Relaxed structures: Pm-3m VRh3(111) on P63/mmc MoS2(0001)

1 cell of VRh3(111) on 3 of MoS2(0001), with [1-10] along [1-100]; the film is strained by +3.2% and +3.2% in the plane and −1.6% along its normal. The learned potential PET-MAD placed the film on the substrate, for up to three pairs of terminations. DFT then relaxed up to 6 Å on each side of the interface, with the rest of the substrate held and the rest of the film rigid, and the same atoms of each slab alone.

The interface (12 Mo, 18 Rh, 24 S and 6 V atoms), relaxed in r2SCAN+rVV10:
60
Lattice="0 5.4989 0 -4.7622 -2.7494 0 0 0 48" pbc="T T F"
S -3.176 -1.832 6.759
S -1.589 0.918 6.759
S -0.001 3.667 6.759
Mo -1.59 -0.916 8.314
Mo -3.177 1.833 8.314
Mo -0.002 1.833 8.314
S -3.177 -1.831 9.87
S -1.589 0.918 9.87
S -0.002 3.668 9.87
S -1.587 -0.916 12.92
S -3.175 1.833 12.92
S 0 1.833 12.92
Mo -3.175 -1.833 14.475
Mo -1.587 0.916 14.475
Mo 0 3.666 14.475
S -1.587 -0.916 16.031
S -3.175 1.833 16.031
S 0 1.833 16.031
S -3.175 -1.833 19.121
S -1.587 0.916 19.121
S 0 3.666 19.121
Mo -1.587 -0.916 20.677
Mo -3.175 1.833 20.677
Mo 0 1.833 20.677
S -3.175 -1.833 22.232
S -1.587 0.916 22.232
S 0 3.666 22.232
S -4.739 -0.925 25.258
S -3.176 1.855 25.257
S -1.604 4.568 25.257
Mo -4.761 0.917 26.793
Mo -1.586 0.916 26.781
Mo -3.172 3.664 26.857
S -1.538 -0.876 28.381
S -3.162 1.771 28.381
S -0.057 1.854 28.38
Rh -0.986 -0.569 30.606
Rh -3.167 1.141 30.607
Rh -0.597 2.18 30.607
V -3.17 3.666 30.872
Rh -3.839 -0.38 32.741
V -1.579 0.921 32.678
Rh -4.098 2.359 32.743
Rh -1.574 3.513 32.74
Rh -4.752 -1.787 34.911
Rh -2.329 -0.483 34.896
Rh -2.419 2.269 34.903
V -4.761 0.912 35.012
Rh -3.187 0.911 37.027
Rh -0.799 2.299 37.044
V -3.116 3.675 36.979
Rh -0.799 5.029 37.041
Rh -3.962 -0.472 39.166
Rh -3.957 2.303 39.163
Rh -1.579 3.665 39.195
V -1.612 0.919 39.298
V -4.637 0.924 41.112
Rh -2.404 -0.421 41.287
Rh -0.072 0.908 41.269
Rh -2.4 2.254 41.289

The strained slab of Pm-3m VRh3(111) alone (18 Rh and 6 V atoms), relaxed in r2SCAN+rVV10:
24
Lattice="0 5.4989 0 -4.7622 -2.7494 0 0 0 24" pbc="T T F"
Rh -0.805 -0.448 6.69
Rh -3.119 0.89 6.708
Rh -0.78 2.234 6.702
V -3.172 -1.797 6.858
V -1.553 0.884 8.648
Rh -3.96 -0.473 8.799
Rh -3.966 2.288 8.796
Rh -1.587 3.651 8.783
Rh -4.745 -1.838 10.944
Rh -2.365 -0.463 10.93
Rh -2.368 2.287 10.928
V -0.01 3.686 11.005
V -3.112 3.672 13.007
Rh -3.184 0.909 13.055
Rh -0.795 2.296 13.071
Rh -0.795 5.026 13.069
Rh -3.959 -0.475 15.193
Rh -3.954 2.3 15.19
Rh -1.576 3.662 15.222
V -1.609 0.917 15.326
V -4.634 0.921 17.14
Rh -2.4 -0.423 17.315
Rh -0.069 0.905 17.296
Rh -2.397 2.252 17.316
